Relaxed structures from a DFT study of Fe on Ta's site in Ta (Im-3m)

They can include metastable forms and reference structures, such as a clean host or a free molecule. Learned potentials proposed many of the starting structures, and made any amorphous part.

A periodic cell (FeTa215, net moment 0.2 μB), relaxed in r2SCAN:
216
Lattice="-9.9163 9.9163 9.9163 9.9163 -9.9163 9.9163 9.9163 9.9163 -9.9163" pbc="T T T"
Ta 8.31 8.31 -8.31
Ta 6.624 6.624 -6.624
Ta 9.916 6.625 -6.625
Ta 6.625 9.916 -6.625
Ta 4.958 4.958 -4.958
Ta 8.264 4.963 -4.963
Ta 11.569 4.963 -4.963
Ta 4.963 8.264 -4.963
Ta 8.265 8.265 -4.969
Ta 4.963 11.569 -4.963
Ta 3.292 3.292 -3.292
Ta 6.607 3.305 -3.305
Ta 9.916 3.308 -3.308
Ta 13.226 3.305 -3.305
Ta 3.305 6.607 -3.305
Ta 6.611 6.611 -3.309
Ta 9.916 6.614 -3.31
Ta 3.308 9.916 -3.308
Ta 6.614 9.916 -3.31
Ta 3.305 13.226 -3.305
Ta 4.948 1.651 -1.651
Ta 8.267 1.654 -1.654
Ta 11.566 1.654 -1.654
Ta 14.885 1.651 -1.651
Ta 1.651 4.948 -1.651
Ta 4.953 4.953 -1.652
Ta 8.262 4.958 -1.655
Ta 11.571 4.958 -1.655
Ta 1.654 8.267 -1.654
Ta 4.958 8.262 -1.655
Ta 1.654 11.566 -1.654
Ta 4.958 11.571 -1.655
Ta 1.651 14.885 -1.651
Ta 1.606 1.606 -1.606
Ta 8.262 8.262 -1.65
Fe 0 0 0
Ta 3.327 0 0
Ta 6.616 0 0
Ta 9.916 0 0
Ta 13.217 0 0
Ta 16.506 0 0
Ta 0 3.327 0
Ta 3.291 3.291 0
Ta 6.606 3.302 0
Ta 9.916 3.308 0
Ta 13.226 3.302 0
Ta 0 6.616 0
Ta 3.302 6.606 0
Ta 6.608 6.608 0
Ta 9.916 6.608 0
Ta 0 9.916 0
Ta 3.308 9.916 0
Ta 6.608 9.916 0
Ta 0 13.217 0
Ta 3.302 13.226 0
Ta 0 16.506 0
Ta 1.606 -1.606 1.606
Ta -1.606 1.606 1.606
Ta 1.606 1.606 1.606
Ta 8.262 8.262 1.65
Ta 4.948 -1.651 1.651
Ta 8.267 -1.654 1.654
Ta 11.566 -1.654 1.654
Ta 14.885 -1.651 1.651
Ta 4.948 1.651 1.651
Ta 8.267 1.654 1.654
Ta 11.566 1.654 1.654
Ta 14.885 1.651 1.651
Ta -1.651 4.948 1.651
Ta 1.651 4.948 1.651
Ta 4.953 4.953 1.652
Ta 8.262 4.958 1.655
Ta 11.571 4.958 1.655
Ta -1.654 8.267 1.654
Ta 1.654 8.267 1.654
Ta 4.958 8.262 1.655
Ta -1.654 11.566 1.654
Ta 1.654 11.566 1.654
Ta 4.958 11.571 1.655
Ta -1.651 14.885 1.651
Ta 1.651 14.885 1.651
Ta 3.292 -3.292 3.292
Ta 6.607 -3.305 3.305
Ta 9.916 -3.308 3.308
Ta 13.226 -3.305 3.305
Ta 0 0 3.327
Ta 3.291 0 3.291
Ta 6.606 0 3.302
Ta 9.916 0 3.308
Ta 13.226 0 3.302
Ta -3.292 3.292 3.292
Ta 0 3.291 3.291
Ta 3.292 3.292 3.292
Ta 6.607 3.305 3.305
Ta 9.916 3.308 3.308
Ta 13.226 3.305 3.305
Ta -3.305 6.607 3.305
Ta 0 6.606 3.302
Ta 3.305 6.607 3.305
Ta 6.611 6.611 3.309
Ta 9.916 6.614 3.31
Ta -3.308 9.916 3.308
Ta 0 9.916 3.308
Ta 3.308 9.916 3.308
Ta 6.614 9.916 3.31
Ta -3.305 13.226 3.305
Ta 0 13.226 3.302
Ta 3.305 13.226 3.305
Ta 1.651 -1.651 4.948
Ta -1.651 1.651 4.948
Ta 1.651 1.651 4.948
Ta 4.958 -4.958 4.958
Ta 8.264 -4.963 4.963
Ta 11.569 -4.963 4.963
Ta 4.953 -1.652 4.953
Ta 8.262 -1.655 4.958
Ta 11.571 -1.655 4.958
Ta 4.953 1.652 4.953
Ta 8.262 1.655 4.958
Ta 11.571 1.655 4.958
Ta -4.958 4.958 4.958
Ta -1.652 4.953 4.953
Ta 1.652 4.953 4.953
Ta 4.958 4.958 4.958
Ta 8.264 4.963 4.963
Ta 11.569 4.963 4.963
Ta -4.963 8.264 4.963
Ta -1.655 8.262 4.958
Ta 1.655 8.262 4.958
Ta 4.963 8.264 4.963
Ta 8.265 8.265 4.969
Ta -4.963 11.569 4.963
Ta -1.655 11.571 4.958
Ta 1.655 11.571 4.958
Ta 4.963 11.569 4.963
Ta 6.624 -6.624 6.624
Ta 9.916 -6.625 6.625
Ta 3.305 -3.305 6.607
Ta 6.611 -3.309 6.611
Ta 9.916 -3.31 6.615
Ta 0 0 6.616
Ta 3.302 0 6.606
Ta 6.608 0 6.608
Ta 9.916 0 6.608
Ta -3.305 3.305 6.607
Ta 0 3.302 6.606
Ta 3.305 3.305 6.607
Ta 6.611 3.309 6.611
Ta 9.916 3.31 6.615
Ta -6.624 6.624 6.624
Ta -3.309 6.611 6.611
Ta 0 6.608 6.608
Ta 3.309 6.611 6.611
Ta 6.624 6.624 6.624
Ta 9.916 6.625 6.625
Ta -6.625 9.916 6.625
Ta -3.31 9.916 6.615
Ta 0 9.916 6.608
Ta 3.31 9.916 6.614
Ta 6.625 9.916 6.625
Ta 8.31 -8.31 8.31
Ta 4.963 -4.963 8.264
Ta 8.265 -4.969 8.265
Ta 1.654 -1.654 8.267
Ta 4.958 -1.655 8.262
Ta 8.262 -1.65 8.262
Ta 8.262 1.65 8.262
Ta -1.654 1.654 8.267
Ta 1.654 1.654 8.267
Ta 4.958 1.655 8.262
Ta -4.963 4.963 8.264
Ta -1.655 4.958 8.262
Ta 1.655 4.958 8.262
Ta 4.963 4.963 8.264
Ta 8.265 4.969 8.265
Ta -8.31 8.31 8.31
Ta -4.969 8.265 8.265
Ta -1.65 8.262 8.262
Ta 1.65 8.262 8.262
Ta 4.969 8.265 8.265
Ta 8.31 8.31 8.31
Ta 6.625 -6.625 9.916
Ta 3.308 -3.308 9.916
Ta 6.614 -3.31 9.916
Ta 0 0 9.916
Ta 3.308 0 9.916
Ta 6.608 0 9.916
Ta -3.308 3.308 9.916
Ta 0 3.308 9.916
Ta 3.308 3.308 9.916
Ta 6.614 3.31 9.916
Ta -6.625 6.625 9.916
Ta -3.31 6.615 9.916
Ta 0 6.608 9.916
Ta 3.31 6.614 9.916
Ta 6.625 6.625 9.916
Ta 4.963 -4.963 11.569
Ta 1.654 -1.654 11.566
Ta 4.958 -1.655 11.571
Ta -1.654 1.654 11.566
Ta 1.654 1.654 11.566
Ta 4.958 1.655 11.571
Ta -4.963 4.963 11.569
Ta -1.655 4.958 11.571
Ta 1.655 4.958 11.571
Ta 4.963 4.963 11.569
Ta 3.305 -3.305 13.226
Ta 0 0 13.217
Ta 3.302 0 13.226
Ta -3.305 3.305 13.226
Ta 0 3.302 13.226
Ta 3.305 3.305 13.226
Ta 1.651 -1.651 14.885
Ta -1.651 1.651 14.885
Ta 1.651 1.651 14.885
Ta 0 0 16.506
